Relaxed point defects in Sr5Cu6O8 (Im-3m)

Each is one defect in a periodic cell, named by the atoms that it adds and removes. Nearby atoms may have rearranged, and its site needn't be the most stable one. Unless it was free, the lattice is the bulk crystal's, which may come from another functional.

Sr in place of one O atom (Cu24O31Sr21, charge +1, atomic moments summing to 0.7 μB), loosely relaxed in r2SCAN:
76
Lattice="0 0 -10.3624 0 10.3624 0 10.3624 0 0" pbc="T T T"
Sr 2.569 0.038 -10.353
O 7.877 2.565 -10.357
Cu 6.595 3.887 -10.358
Cu 3.79 6.567 -10.357
O 2.5 7.875 -10.359
Sr 10.349 7.862 -10.356
Cu 1.469 5.241 -9.084
Cu 8.87 5.235 -9.096
Cu 5.175 1.35 -8.937
Cu 5.174 9.052 -8.949
O 7.864 0.032 -7.919
O 2.476 0.05 -7.898
O 10.359 7.894 -7.883
Sr 10.349 0.002 -7.772
Sr 2.581 2.63 -7.781
Sr 7.76 2.62 -7.765
Sr 2.564 7.793 -7.766
Sr 7.788 7.784 -7.777
O 10.352 2.632 -7.69
O 5.173 2.693 -7.677
O 2.693 5.202 -7.707
Sr 5.182 5.199 -7.743
O 7.664 5.193 -7.703
O 5.175 7.716 -7.688
Cu 10.34 4.547 -7.257
Cu 3.965 10.341 -6.786
Cu 6.429 10.331 -6.744
Cu 10.357 6.819 -6.327
Cu 2.37 0.776 -5.222
Cu 8.001 0.769 -5.153
Sr 10.361 2.432 -5.188
Sr 5.185 2.576 -5.186
O 2.518 2.698 -5.192
O 7.844 2.69 -5.175
Sr 2.557 5.222 -5.183
O 5.17 5.16 -5.182
Sr 7.786 5.212 -5.183
O 2.691 7.663 -5.179
O 7.655 7.657 -5.184
Sr 5.173 7.766 -5.179
Cu 1.324 8.897 -5.177
Cu 9.024 8.888 -5.184
O 10.347 10.242 -5.181
O 5.175 10.326 -5.181
Cu 10.357 6.83 -4.023
Cu 3.925 10.336 -3.617
Cu 6.396 10.335 -3.589
Cu 0.018 4.555 -3.12
O 0.003 2.645 -2.688
O 5.181 2.694 -2.692
O 2.69 5.189 -2.664
O 7.658 5.199 -2.659
O 5.176 7.717 -2.674
Sr 10.356 0.015 -2.591
Sr 2.588 2.614 -2.594
Sr 7.775 2.624 -2.584
Sr 5.173 5.203 -2.621
Sr 2.573 7.778 -2.595
Sr 7.784 7.79 -2.594
O 7.873 0.044 -2.464
O 10.36 7.907 -2.468
O 2.488 0.03 -2.444
Cu 5.18 1.346 -1.436
Cu 5.171 9.05 -1.41
Cu 1.481 5.236 -1.273
Cu 8.89 5.239 -1.29
O 5.177 0.029 -0.001
Sr 7.791 0.033 -0.01
O -0.001 0.09 0
O 2.476 2.565 -0.006
Sr 10.356 2.628 -0.004
Cu 3.759 3.885 -0.007
O 5.174 5.208 -0.001
O 10.358 5.257 -0.004
Cu 6.555 6.567 -0.006
O 7.845 7.874 -0.004

Sr in place of one O atom (Cu24O31Sr21, charge +3, atomic moments summing to 0.3 μB), relaxed in r2SCAN:
76
Lattice="0 0 -10.3624 0 10.3624 0 10.3624 0 0" pbc="T T T"
Sr 2.628 0.038 -10.322
O 2.552 2.545 -10.322
Sr 0.043 2.625 -10.325
O 7.933 2.589 -10.308
Cu 3.861 3.85 -10.333
Cu 6.665 3.934 -10.348
Cu 6.622 6.619 -10.349
Cu 3.94 6.661 -10.347
O 2.595 7.928 -10.309
O 7.942 7.942 -10.321
Sr 7.28 0.334 -10.026
Sr 0.34 7.277 -10.034
Cu 8.778 5.126 -9.16
Cu 5.126 8.774 -9.166
Cu 4.999 1.393 -8.981
Cu 1.365 4.995 -8.956
O 2.552 0.04 -7.815
O 7.933 0.054 -7.771
O 0.043 2.544 -7.818
Sr 5.176 5.177 -7.769
O 0.056 7.926 -7.776
Sr 0.043 0.036 -7.737
Sr 2.626 2.621 -7.74
O 5.204 2.666 -7.698
Sr 7.793 2.677 -7.685
O 2.66 5.202 -7.695
O 7.672 5.221 -7.701
O 5.221 7.674 -7.703
Sr 2.678 7.793 -7.685
Sr 7.778 7.777 -7.748
Cu 3.86 0.03 -6.51
Cu 0.029 3.851 -6.51
Cu 6.666 0.015 -6.426
Cu 0.013 6.658 -6.431
Cu 1.356 1.416 -5.367
O 10.328 10.337 -5.356
Cu 8.778 1.204 -5.236
Sr 5.175 2.595 -5.186
O 2.658 2.669 -5.161
Sr 2.59 5.179 -5.184
O 5.165 5.169 -5.194
Sr 7.748 5.151 -5.211
O 7.656 7.659 -5.186
Sr 5.149 7.751 -5.213
Cu 1.19 8.773 -5.24
Cu 8.948 8.962 -5.212
O 7.671 2.661 -5.142
O 10.34 5.229 -5.132
O 2.656 7.676 -5.142
O 5.234 10.344 -5.131
Cu 3.941 0.016 -3.699
Cu 6.622 0.013 -3.742
Cu 0.013 3.93 -3.704
Cu 0.013 6.619 -3.743
Sr 0.341 0.328 -3.085
O 5.221 2.661 -2.69
O 2.658 5.22 -2.687
O 7.657 5.176 -2.703
Sr 7.62 7.621 -2.742
O 5.176 7.656 -2.706
Sr 7.778 2.614 -2.585
Sr 2.678 2.677 -2.57
Sr 5.15 5.149 -2.612
Sr 2.616 7.777 -2.586
O 7.943 0.041 -2.42
O 2.595 0.054 -2.434
O 0.056 2.585 -2.435
O 0.043 7.942 -2.421
Cu 5.127 1.199 -1.587
Cu 1.192 5.123 -1.59
Cu 8.95 5.15 -1.402
Cu 5.151 8.956 -1.41
Sr 9.331 9.33 -1.032
O 10.33 5.006 -0.027
O 5.234 5.23 -0.02
O 5.01 10.333 -0.031

Sr in place of one O atom (Cu24O31Sr21, charge -1, atomic moments summing to 0.8 μB), loosely relaxed in r2SCAN:
76
Lattice="0 0 -10.3624 0 10.3624 0 10.3624 0 0" pbc="T T T"
O 7.827 7.905 -10.36
Cu 1.52 5.265 -9.111
Cu 8.837 5.269 -9.114
Cu 5.173 1.398 -8.977
Cu 5.171 9.053 -8.984
O 10.356 7.918 -7.985
O 2.515 0.041 -7.865
O 7.826 0.045 -7.866
Sr 2.568 2.62 -7.767
Sr 7.778 2.629 -7.762
O 10.356 2.588 -7.777
Sr 2.564 7.793 -7.761
Sr 7.788 7.799 -7.758
O 5.174 2.686 -7.665
O 2.766 5.193 -7.741
Sr 5.183 5.216 -7.748
O 7.595 5.202 -7.74
O 5.175 7.737 -7.708
Sr 10.355 10.345 -7.597
Cu 10.36 4.514 -7.399
Cu 3.852 0.002 -6.604
Cu 6.488 0.008 -6.606
Cu 10.357 6.687 -6.441
O 10.341 0.576 -5.174
Cu 1.971 0.672 -5.186
Cu 8.363 0.7 -5.186
Sr 5.188 2.624 -5.186
O 2.558 2.662 -5.186
O 7.804 2.679 -5.184
Sr 0.006 2.856 -5.188
O 5.172 5.143 -5.182
Sr 2.542 5.228 -5.182
Sr 7.804 5.238 -5.184
O 2.854 7.634 -5.181
Sr 5.182 7.748 -5.183
O 7.511 7.655 -5.176
Cu 1.154 8.417 -5.183
Cu 9.216 8.432 -5.181
O 5.171 10.353 -5.182
Cu 10.356 6.684 -3.921
Cu 3.851 0.001 -3.761
Cu 6.49 0.008 -3.762
Cu 0 4.511 -2.967
Sr 10.355 10.347 -2.762
O 5.176 2.684 -2.706
O 5.175 7.735 -2.655
Sr 2.569 2.617 -2.602
Sr 7.781 2.626 -2.605
O 10.358 2.59 -2.591
O 2.764 5.192 -2.625
Sr 5.181 5.213 -2.616
O 7.595 5.201 -2.62
Sr 2.564 7.792 -2.604
Sr 7.788 7.8 -2.6
O 2.519 0.038 -2.494
O 7.826 0.045 -2.5
O 10.355 7.921 -2.382
Cu 5.174 1.396 -1.393
Cu 5.171 9.05 -1.378
Cu 1.52 5.264 -1.253
Cu 8.845 5.267 -1.254
Sr 2.525 0.041 0.001
Sr 7.822 0.041 -0.003
O 5.174 0.052 -0.002
O 10.355 0.103 -0.004
O 2.494 2.538 -0.004
O 7.863 2.539 -0.003
Sr -0.001 2.621 0
Cu 3.776 3.862 -0.005
Cu 6.584 3.866 -0.004
O 5.178 5.203 -0.002
O 0 5.273 0
Cu 3.777 6.553 -0.002
Cu 6.579 6.553 0.001
O 2.526 7.903 0
Sr 10.358 7.885 -0.002

Sr in place of one O atom (Cu24O31Sr21, charge -3, atomic moments summing to 0.7 μB), loosely relaxed in r2SCAN:
76
Lattice="0 0 -10.3624 0 10.3624 0 10.3624 0 0" pbc="T T T"
O 2.629 2.362 -10.361
O 7.854 2.455 -10.361
O 9.663 5.122 -10.352
O 5.236 5.176 -10.361
Cu 6.595 6.543 -10.359
O 7.815 7.923 -10.358
Cu 2.092 5.138 -9.274
Cu 5.194 1.443 -9.025
Cu 8.475 5.198 -9.003
Cu 5.146 9.07 -8.973
O 10.333 7.981 -8.017
O 7.828 0.066 -7.853
O 0.041 2.651 -7.773
Sr 5.104 5.21 -7.76
Sr 2.515 7.76 -7.777
Sr 7.782 7.827 -7.77
O 2.502 10.359 -7.844
Sr 2.581 2.565 -7.745
Sr 7.817 2.632 -7.74
O 5.137 7.747 -7.698
Sr 10.352 0.02 -7.626
O 5.198 2.67 -7.647
Cu 0.157 4.647 -7.646
O 2.724 5.108 -7.529
O 7.43 5.226 -7.535
Cu 6.49 0.024 -6.591
Cu 3.829 10.33 -6.573
Cu 10.333 6.737 -6.459
Cu 1.912 0.67 -5.182
O 10.311 0.731 -5.176
Cu 8.364 0.75 -5.189
O 2.553 2.651 -5.182
Sr 5.177 2.657 -5.186
O 7.807 2.736 -5.181
Sr 0.01 3.029 -5.189
O 5.157 5.161 -5.183
Sr 2.526 5.255 -5.189
Sr 7.809 5.293 -5.19
O 2.842 7.682 -5.184
Sr 5.169 7.716 -5.182
O 7.504 7.74 -5.17
Cu 1.146 8.476 -5.182
Cu 9.214 8.506 -5.176
O 5.171 10.356 -5.182
Cu 10.34 6.731 -3.897
Cu 6.501 0.016 -3.782
Cu 3.833 10.336 -3.789
O 2.77 5.113 -2.863
O 7.452 5.206 -2.833
Sr 10.352 0.021 -2.73
O 5.201 2.665 -2.722
Cu 0.148 4.639 -2.721
O 5.144 7.744 -2.663
O 0.038 2.648 -2.599
Sr 2.583 2.57 -2.617
Sr 7.821 2.619 -2.616
Sr 5.122 5.209 -2.598
Sr 2.522 7.763 -2.591
Sr 7.789 7.821 -2.581
O 7.828 0.056 -2.511
O 2.507 10.361 -2.518
O 10.333 7.988 -2.351
Cu 5.149 9.067 -1.387
Cu 5.193 1.441 -1.342
Cu 8.474 5.184 -1.346
Cu 2.099 5.143 -1.134
O 5.198 0.048 0
Sr 7.921 0.01 -0.005
O 0.001 0.2 -0.002
Sr 0.073 2.781 -0.005
Cu 3.911 3.703 -0.006
Cu 6.571 3.777 0.001
Cu 3.861 6.601 -0.004
Sr 0.065 7.432 -0.005
O 2.621 7.984 0
Sr 2.449 10.356 -0.002

Sr in place of one Cu atom (Cu23O32Sr21, charge +1), loosely relaxed in r2SCAN:
76
Lattice="0 0 -10.3624 0 10.3624 0 10.3624 0 0" pbc="T T T"
O 2.528 2.446 -10.35
O 7.83 2.441 -10.353
Sr 7.79 10.31 -10.356
Sr 10.359 7.681 -10.297
O 2.516 7.814 -10.321
O 7.848 7.81 -10.321
O 0.004 10.283 -10.343
O 5.184 10.319 -10.305
Cu 2.16 5.13 -9.57
Cu 8.207 5.133 -9.572
Cu 5.182 1.312 -8.913
Cu 5.187 8.974 -8.892
O 0.004 2.503 -7.95
O 2.492 10.285 -7.856
O 7.881 10.287 -7.855
O 0.007 7.584 -7.774
Sr 0.002 10.357 -7.766
Sr 2.546 2.511 -7.738
Sr 7.822 2.515 -7.745
O 5.183 2.661 -7.663
O 2.513 5.114 -7.685
Sr 5.184 5.135 -7.734
O 7.852 5.117 -7.686
O 5.187 7.61 -7.652
Sr 2.581 7.71 -7.726
Sr 7.796 7.713 -7.736
Sr 0 4.914 -7.521
Cu 3.85 10.315 -6.612
Cu 6.534 10.315 -6.602
Cu 0.01 7.448 -5.867
Sr 5.179 2.578 -5.162
O 2.678 2.707 -5.173
O 7.68 2.704 -5.174
O 5.183 5.168 -5.174
O 2.669 7.73 -5.16
Sr 5.177 7.733 -5.152
O 7.693 7.728 -5.16
Cu 1.538 9.206 -5.15
Cu 8.83 9.199 -5.15
O 5.187 10.343 -5.204
O -0.001 0.091 -5.149
Cu 1.335 1.464 -5.143
Cu 9.019 1.457 -5.145
Sr 2.579 5.185 -5.14
Sr 7.789 5.179 -5.137
O 0.003 5.227 -5.014
Cu 3.765 10.33 -3.884
Cu 6.609 10.334 -3.886
Cu 0.001 3.836 -3.715
Cu 0.001 6.487 -3.639
O 2.699 5.159 -2.674
O 7.662 5.159 -2.673
Sr 2.598 2.535 -2.587
Sr 7.766 2.539 -2.586
O 5.181 2.64 -2.628
Sr 5.183 5.142 -2.606
O 5.181 7.643 -2.613
Sr 2.59 7.758 -2.572
Sr 7.773 7.754 -2.568
Sr 0.005 10.309 -2.552
O 0 2.434 -2.523
O 2.524 10.317 -2.522
O 7.844 10.318 -2.518
O 0 7.825 -2.401
Cu 1.302 5.133 -1.487
Cu 9.062 5.133 -1.489
Cu 5.181 1.416 -1.246
Cu 5.182 8.868 -1.236
O 0 5.116 -0.09
Sr 10.358 2.551 -0.017
Cu 3.908 3.657 -0.008
Cu 6.459 3.661 -0.011
O 5.181 5.136 -0.012
Cu 3.904 6.609 -0.004
Cu 6.457 6.61 -0.002
Sr 2.578 10.315 -0.002

Sr in place of one Cu atom (Cu23O32Sr21, charge +2, atomic moments summing to 1 μB), loosely relaxed in r2SCAN:
76
Lattice="0 0 -10.3624 0 10.3624 0 10.3624 0 0" pbc="T T T"
O 2.522 2.466 -10.358
O 7.838 2.461 -10.36
Sr 2.579 10.31 -10.351
Sr 7.79 10.304 -10.35
Sr 0.004 7.702 -10.259
O 2.511 7.792 -10.325
O 7.859 7.784 -10.324
O 0.004 10.282 -10.35
O 5.184 10.312 -10.3
Cu 2.113 5.129 -9.596
Cu 8.247 5.131 -9.598
Cu 5.183 1.291 -8.898
Cu 5.185 8.965 -8.889
O 0 2.506 -7.942
O 2.49 10.287 -7.852
O 7.885 10.286 -7.854
Sr 0.003 10.358 -7.778
Sr 2.556 2.513 -7.75
Sr 7.806 2.51 -7.75
O 5.182 2.656 -7.67
O 2.498 5.12 -7.715
Sr 5.18 5.117 -7.738
O 7.865 5.117 -7.714
O 0.004 7.561 -7.71
O 5.184 7.597 -7.653
Sr 2.569 7.723 -7.744
Sr 7.8 7.722 -7.744
Sr 0.001 4.902 -7.474
Cu 3.86 10.314 -6.624
Cu 6.538 10.314 -6.605
Cu 0.011 7.428 -5.8
O 0 0.094 -5.153
Sr 5.183 2.581 -5.174
O 2.662 2.719 -5.177
O 7.697 2.715 -5.179
O 5.181 5.179 -5.181
O 2.65 7.724 -5.167
Sr 5.186 7.745 -5.151
O 7.718 7.715 -5.168
Cu 1.533 9.205 -5.153
Cu 8.826 9.204 -5.157
O 5.188 10.348 -5.209
Cu 1.317 1.482 -5.142
Cu 9.036 1.474 -5.145
Sr 2.596 5.181 -5.143
Sr 7.769 5.176 -5.141
O 0 5.25 -4.97
Cu 3.76 10.331 -3.898
Cu 6.623 10.336 -3.906
Cu 10.361 3.844 -3.687
Cu 0.002 6.471 -3.562
O 2.693 5.161 -2.686
O 7.667 5.16 -2.683
Sr 2.611 2.531 -2.595
Sr 7.75 2.53 -2.599
O 5.181 2.637 -2.613
Sr 5.178 5.146 -2.616
O 5.182 7.645 -2.605
Sr 2.606 7.767 -2.572
Sr 7.76 7.769 -2.571
Sr 10.36 10.311 -2.553
O 10.361 2.439 -2.515
O 2.524 10.319 -2.531
O 7.842 10.32 -2.525
O 0.002 7.831 -2.364
Cu 1.287 5.136 -1.524
Cu 9.079 5.134 -1.525
Cu 5.185 1.411 -1.234
Cu 5.181 8.86 -1.224
O 0.002 5.119 -0.109
Sr 0.003 2.529 -0.011
Cu 3.896 3.675 -0.017
Cu 6.471 3.679 -0.023
O 5.181 5.136 -0.018
Cu 3.891 6.589 -0.007
Cu 6.467 6.592 -0.007

Cu in place of one O atom (Cu25O31Sr20, charge +1), loosely relaxed in r2SCAN:
76
Lattice="0 0 -10.3624 0 10.3624 0 10.3624 0 0" pbc="T T T"
Cu 3.803 6.518 -10.359
Cu 6.558 6.517 -10.358
Sr 7.788 10.355 -10.353
O -0.001 0.065 -10.264
O 2.472 2.507 -10.328
O 7.888 2.504 -10.327
Sr 0.002 7.774 -10.3
O 2.512 7.833 -10.329
O 7.852 7.829 -10.327
Sr 2.573 10.358 -10.35
O 5.18 10.354 -10.337
Cu 1.557 5.145 -9.254
Cu 8.797 5.143 -9.264
Cu 5.179 1.34 -8.96
Cu 5.181 8.991 -8.955
O 2.468 0.013 -7.839
O 7.895 0.01 -7.84
Sr 2.663 2.585 -7.755
O 2.686 5.16 -7.779
Sr 5.187 5.177 -7.764
O 7.682 5.157 -7.778
Sr 2.602 7.737 -7.76
Sr 7.754 7.731 -7.754
O 0 7.858 -7.787
Sr 7.69 2.584 -7.75
O 5.178 2.66 -7.668
O 5.18 7.673 -7.673
Sr 0.002 10.289 -7.723
Cu 10.347 4.421 -7.534
Cu 3.801 10.324 -6.564
Cu 6.563 10.323 -6.563
Cu 0 6.711 -6.342
Cu 0.008 2.795 -5.919
Cu 1.557 1.069 -5.183
Cu 8.813 1.074 -5.184
O 7.682 2.548 -5.176
O 2.677 2.552 -5.177
Sr 5.182 2.568 -5.153
Sr 2.512 5.113 -5.22
O 5.177 5.114 -5.218
Sr 7.841 5.112 -5.222
O 2.707 7.596 -5.181
O 7.66 7.596 -5.178
Sr 5.186 7.691 -5.163
O 5.181 10.302 -5.199
Cu 1.32 8.79 -5.139
Cu 9.045 8.79 -5.136
O 0.001 10.201 -5.125
O 10.36 5.422 -4.927
Cu 3.792 10.337 -3.842
Cu 6.569 10.337 -3.844
Cu 0 4.012 -3.638
Cu 10.361 6.719 -3.608
O 5.181 2.656 -2.652
O 2.705 5.155 -2.738
O 7.659 5.155 -2.737
Sr 10.36 0.047 -2.556
Sr 2.601 2.573 -2.602
Sr 7.759 2.571 -2.603
Sr 5.182 5.171 -2.642
O 5.18 7.691 -2.643
Sr 2.625 7.774 -2.562
Sr 7.734 7.775 -2.561
O 2.513 0.006 -2.514
O 7.846 0.005 -2.515
O 0.001 2.566 -2.492
O 0 8.001 -2.333
Cu 1.323 5.194 -1.538
Cu 9.045 5.196 -1.54
Cu 5.18 1.38 -1.329
Cu 5.18 8.982 -1.334
Sr -0.001 2.604 -0.059
O 0.001 5.204 -0.126
Cu 3.795 3.793 -0.016
Cu 6.567 3.793 -0.014
O 5.181 5.151 -0.03

Cu in place of one O atom (Cu25O31Sr20, charge +3), loosely relaxed in r2SCAN:
76
Lattice="0 0 -10.3624 0 10.3624 0 10.3624 0 0" pbc="T T T"
Cu 3.786 6.576 -10.356
O 7.819 7.821 -10.36
O 0.027 0.086 -10.311
O 2.426 2.54 -10.35
O 7.867 2.553 -10.347
O 2.467 7.856 -10.318
Cu 5.165 1.294 -8.992
Cu 1.325 5.092 -9.02
Cu 9.051 5.066 -8.964
Cu 5.147 8.949 -9.011
O 7.924 0.034 -7.879
O 10.327 7.898 -7.889
Sr 2.682 2.584 -7.834
Sr 7.629 2.563 -7.807
Sr 5.147 5.187 -7.778
Sr 7.716 7.718 -7.822
Sr 2.554 7.751 -7.751
Sr 10.359 10.282 -7.755
O 2.5 0.05 -7.717
O 5.143 2.642 -7.716
O 2.535 5.114 -7.651
O 7.727 5.096 -7.714
O 5.116 7.669 -7.69
Cu 0.097 4.596 -6.963
Cu 4.175 10.304 -6.849
Cu 6.733 10.307 -6.487
Cu 10.29 6.946 -6.314
Cu 2.332 0.679 -5.469
Cu 0.507 2.537 -5.292
O 2.403 2.61 -5.277
Cu 8.865 1.221 -5.241
Sr 5.151 2.542 -5.191
O 7.666 2.585 -5.238
O 5.112 5.083 -5.225
Sr 7.759 5.111 -5.19
O 7.554 7.54 -5.217
O 2.579 7.694 -5.168
Sr 5.116 7.707 -5.178
Cu 1.183 8.882 -5.152
Cu 8.802 8.851 -5.197
O 10.125 10.175 -5.196
O 5.308 10.292 -5.19
Sr 2.554 5.207 -5.143
O 10.316 5.384 -5.099
Cu 6.694 10.315 -3.868
Cu 10.332 6.74 -3.776
Cu 3.977 10.328 -3.735
Cu 10.316 4.176 -3.511
Sr 0.031 0.01 -2.666
O 5.152 2.62 -2.719
O 2.666 5.149 -2.681
O 7.681 5.142 -2.693
O 5.153 7.665 -2.682
O 0.005 2.532 -2.634
Sr 2.589 2.559 -2.628
Sr 7.733 2.574 -2.609
Sr 5.17 5.15 -2.622
Sr 2.591 7.779 -2.565
Sr 7.738 7.752 -2.565
O 2.58 0.008 -2.524
O 7.915 0.015 -2.51
O 0.001 7.949 -2.428
Cu 5.166 1.303 -1.428
Cu 1.373 5.173 -1.383
Cu 8.956 5.166 -1.379
Cu 5.167 8.945 -1.367
Sr 10.33 2.565 -0.204
Sr 2.572 0.003 -0.001
Cu 3.696 3.879 -0.047
Cu 6.563 3.862 -0.034
O 5.133 5.175 -0.019
O 10.344 5.177 -0.026
Cu 6.463 6.582 -0.034
Sr 10.322 7.811 -0.004
O 5.185 10.332 -0.018
Sr 7.8 10.352 -0.025

Cu in place of one O atom (Cu25O31Sr20, charge -1), loosely relaxed in r2SCAN:
76
Lattice="0 0 -10.3624 0 10.3624 0 10.3624 0 0" pbc="T T T"
Sr 10.351 2.569 -10.355
O 10.358 5.173 -10.36
Cu 5.174 1.364 -8.995
Cu 1.434 5.179 -9.028
Cu 8.918 5.176 -9.027
Cu 5.173 8.991 -8.989
O 10.359 2.366 -7.933
O 10.361 7.99 -7.928
O 2.523 10.355 -7.873
O 7.826 10.354 -7.871
Sr 10.35 0.001 -7.788
Sr 2.58 2.577 -7.765
Sr 7.778 2.572 -7.766
Sr 5.17 5.175 -7.789
Sr 2.584 7.77 -7.757
Sr 7.776 7.776 -7.762
O 5.177 2.653 -7.679
O 2.773 5.177 -7.747
O 7.577 5.174 -7.745
O 5.178 7.698 -7.677
Cu 10.359 4.039 -7.182
Cu 10.358 6.316 -7.173
Cu 3.813 10.356 -6.562
Cu 6.552 10.355 -6.546
Cu 1.408 1.314 -5.187
Cu 8.925 1.308 -5.183
O 2.68 2.649 -5.188
Sr 5.164 2.583 -5.182
O 7.655 2.647 -5.186
Sr 2.636 5.177 -5.183
O 5.175 5.178 -5.184
Sr 7.713 5.17 -5.182
Cu 10.358 5.156 -5.179
O 2.684 7.697 -5.183
O 7.654 7.692 -5.182
Sr 5.166 7.772 -5.183
Cu 1.403 9.021 -5.183
Cu 8.935 9.019 -5.182
O 5.174 10.357 -5.184
O 10.351 10.35 -5.184
Cu 3.815 10.357 -3.804
Cu 6.549 10.356 -3.821
Cu 10.358 4.036 -3.171
Cu 10.357 6.313 -3.188
O 5.177 2.655 -2.691
O 5.178 7.695 -2.692
Sr 2.586 2.579 -2.615
Sr 7.772 2.574 -2.609
O 2.771 5.177 -2.62
Sr 5.17 5.174 -2.579
O 7.579 5.174 -2.615
Sr 2.584 7.771 -2.61
Sr 7.774 7.776 -2.602
Sr 10.35 10.355 -2.584
O 2.522 10.356 -2.496
O 7.825 10.356 -2.497
O 10.36 2.36 -2.427
O 10.36 7.986 -2.434
Cu 5.173 1.364 -1.378
Cu 5.172 8.988 -1.381
Cu 1.438 5.178 -1.331
Cu 8.913 5.174 -1.325
Sr 2.573 -0.001 -0.002
O 2.5 2.494 -0.007
O 7.841 2.494 -0.005
Cu 3.781 3.816 -0.007
Cu 6.567 3.822 -0.004
O 5.171 5.175 -0.003
Cu 3.782 6.534 -0.004
Cu 6.567 6.526 -0.002
Sr 10.347 7.774 -0.001
O 2.503 7.859 -0.002
O 7.841 7.853 -0.001
O 0.003 10.351 -0.005
O 5.178 10.356 -0.005
Sr 7.793 10.355 -0.002

Cu in place of one O atom (Cu25O31Sr20, charge -3), relaxed in r2SCAN:
76
Lattice="0 0 -10.3624 0 10.3624 0 10.3624 0 0" pbc="T T T"
O 7.831 7.822 -10.344
Sr 2.345 10.298 -10.296
Sr 7.905 10.345 -10.344
Cu 5.155 1.444 -9.094
Cu 5.186 9.053 -9.065
O 0.484 8.461 -8.462
O 10.357 2.448 -7.982
Sr 2.731 7.849 -7.851
O 2.638 0.086 -7.823
Sr 2.603 2.597 -7.821
Sr 7.74 2.578 -7.819
Cu 1.085 5.201 -7.777
Sr 5.16 5.181 -7.818
Cu 9.242 5.201 -7.768
Sr 7.628 7.811 -7.812
O 7.828 10.343 -7.823
O 5.179 2.667 -7.714
O 2.883 5.14 -7.688
O 7.439 5.108 -7.685
O 5.215 7.745 -7.748
Sr 10.354 0.09 -7.485
Cu 10.353 7.216 -7.22
Cu 6.58 0.037 -6.479
Cu 3.881 0.062 -6.501
Cu 10.351 3.402 -6.34
Cu 10.332 5.602 -5.604
Sr 5.168 2.612 -5.201
O 2.795 2.723 -5.18
O 7.546 2.716 -5.181
Sr 2.716 5.161 -5.161
O 5.165 5.181 -5.182
Sr 7.607 5.157 -5.155
Cu 1.086 7.775 -5.206
Sr 5.161 7.815 -5.182
Cu 9.244 7.767 -5.204
O 5.203 0.04 -5.12
O 10.356 0.407 -5.099
Cu 1.346 1.638 -5.149
Cu 8.998 1.633 -5.144
O 2.884 7.687 -5.142
O 7.44 7.689 -5.108
Cu 10.344 3.875 -3.871
Cu 3.888 0.039 -3.688
Cu 6.502 0.033 -3.712
Cu 10.348 6.34 -3.404
Sr 10.35 0.029 -2.696
O 5.167 2.705 -2.704
O 2.794 5.178 -2.726
O 7.543 5.182 -2.712
O 5.176 7.713 -2.669
Sr 2.552 2.572 -2.574
Sr 7.78 2.572 -2.572
Sr 5.167 5.202 -2.615
Sr 2.6 7.818 -2.601
Sr 7.736 7.819 -2.58
O 2.528 0.01 -2.457
O 7.829 0.006 -2.462
O 10.348 2.524 -2.526
O 10.355 7.981 -2.45
Cu 1.343 5.144 -1.645
Cu 8.994 5.147 -1.628
Cu 5.152 9.098 -1.451
Cu 5.142 1.404 -1.401
O 10.356 5.099 -0.408
O 10.304 0.189 -0.19
Cu 3.893 6.514 -0.068
Sr 10.356 7.485 -0.092
O 2.641 7.828 -0.089
O 5.148 0.043 -0.044
O 2.529 2.457 -0.011
O 7.829 2.464 -0.006
Sr 10.351 2.696 -0.029
Cu 3.887 3.691 -0.039
Cu 6.5 3.712 -0.034
O 5.203 5.121 -0.043
Cu 6.584 6.476 -0.038

Cu in place of one O atom (Cu25O31Sr20, charge +2, atomic moments summing to 0.8 μB), loosely relaxed in r2SCAN:
76
Lattice="0 0 -10.3624 0 10.3624 0 10.3624 0 0" pbc="T T T"
Sr 2.566 0.015 -10.346
Sr 7.796 0.006 -10.341
O 0.022 0.086 -10.267
O 7.855 2.544 -10.319
Cu 3.797 6.597 -10.345
O 7.813 7.845 -10.336
Sr 10.328 7.809 -10.333
O 2.475 7.878 -10.303
Cu 5.18 1.354 -9.077
Cu 5.153 8.928 -9.091
Cu 1.304 5.138 -8.973
Cu 8.998 5.101 -8.99
Sr 2.7 2.65 -7.864
O 7.9 0.025 -7.832
Sr 7.653 2.575 -7.766
Sr 5.157 5.203 -7.759
Sr 7.723 7.736 -7.785
O 10.332 7.884 -7.844
O 2.507 0.051 -7.658
O 5.161 2.649 -7.749
O 7.693 5.127 -7.702
O 2.631 5.172 -7.701
O 5.123 7.719 -7.698
Sr 2.558 7.77 -7.728
Sr 10.338 10.284 -7.711
Cu 4.379 10.304 -7.103
Cu 10.325 4.322 -7.012
Cu 10.302 6.803 -6.352
Cu 6.759 10.314 -6.391
Cu 2.419 0.658 -5.735
Cu 0.592 2.502 -5.507
Cu 8.875 1.247 -5.221
Sr 5.127 2.547 -5.198
O 2.503 2.553 -5.247
O 7.616 2.583 -5.2
O 5.103 5.105 -5.223
Sr 7.74 5.115 -5.171
Sr 2.533 5.188 -5.178
O 7.537 7.548 -5.197
O 2.581 7.677 -5.162
Sr 5.098 7.732 -5.167
Cu 8.798 8.852 -5.159
O 10.122 10.168 -5.161
O 10.3 5.367 -5.064
Cu 1.182 8.873 -5.147
O 5.312 10.307 -5.118
Cu 6.668 10.32 -3.775
Cu 10.325 6.723 -3.749
Cu 3.929 10.341 -3.743
Cu 10.314 4.069 -3.609
Sr 0.028 0.031 -2.66
Sr 2.567 2.555 -2.652
O 5.139 2.648 -2.728
O 2.643 5.142 -2.693
O 7.655 5.15 -2.667
O 5.145 7.65 -2.678
Sr 7.729 2.582 -2.594
Sr 5.137 5.15 -2.642
Sr 7.733 7.747 -2.56
Sr 2.581 7.764 -2.569
O 10.347 2.551 -2.546
O 2.565 10.359 -2.493
O 7.919 0.012 -2.443
O 10.355 7.95 -2.406
Cu 5.146 1.296 -1.485
Cu 1.354 5.172 -1.389
Cu 8.968 5.18 -1.387
Cu 5.153 8.966 -1.406
Sr 10.328 2.591 -0.122
Cu 3.711 3.879 -0.058
O 5.186 10.346 -0.063
O 2.444 2.531 -0.003
Cu 6.567 3.868 -0.009
O 5.137 5.187 -0.022
O 10.341 5.2 -0.021
Cu 6.469 6.591 -0.019
